Relaxed structures from a DFT study of SiHF adsorbed on W(110)

They can include metastable forms and reference structures, such as a clean host or a free molecule. Learned potentials proposed many of the starting structures, and made any amorphous part.

A slab (FHSiW64), relaxed in rev-vdW-DF2 with the first 32 atoms held:
67
Lattice="10.9878 0 0 -3.6626 10.3594 0 0 0 22.5" pbc="T T F"
W 0 0 6
W 2.747 0 6
W 5.494 0 6
W 8.241 0 6
W -0.916 2.59 6
W 1.831 2.59 6
W 4.578 2.59 6
W 7.325 2.59 6
W -1.831 5.18 6
W 0.916 5.18 6
W 3.663 5.18 6
W 6.41 5.18 6
W -2.747 7.769 6
W 0 7.769 6
W 2.747 7.769 6
W 5.494 7.769 6
W 0.916 1.295 8.243
W 3.663 1.295 8.243
W 6.41 1.295 8.243
W 9.156 1.295 8.243
W 0 3.885 8.243
W 2.747 3.885 8.243
W 5.494 3.885 8.243
W 8.241 3.885 8.243
W -0.916 6.475 8.243
W 1.831 6.475 8.243
W 4.578 6.475 8.243
W 7.325 6.475 8.243
W -1.831 9.064 8.243
W 0.916 9.064 8.243
W 3.663 9.064 8.243
W 6.41 9.064 8.243
W 0.003 0 10.498
W 2.76 0.019 10.461
W -0.915 2.592 10.486
W 1.826 2.596 10.49
W 4.581 2.593 10.494
W 7.329 2.58 10.49
W 0.903 5.19 10.495
W 3.652 5.182 10.491
W 6.396 5.161 10.465
W 9.147 5.185 10.495
W -2.741 7.772 10.474
W 0.003 7.775 10.497
W 2.75 7.77 10.487
W 5.503 7.763 10.496
W 1.839 10.357 10.491
W 4.59 10.351 10.494
W 3.657 1.286 12.645
W 5.482 3.868 12.639
W 8.248 3.859 12.648
W 0.905 1.311 12.661
W 6.412 1.287 12.656
W 9.166 1.289 12.661
W -0.012 3.902 12.664
W 2.736 3.882 12.657
W 7.292 6.428 12.696
W -0.914 6.487 12.716
W 1.82 6.478 12.663
W 4.551 6.473 12.651
W -1.801 9.117 12.675
W 0.931 9.055 12.658
W 3.688 9.059 12.66
W 6.429 9.082 12.703
H 7.133 6.491 14.518
Si -2.645 7.734 14.513
F -2.621 7.757 16.123
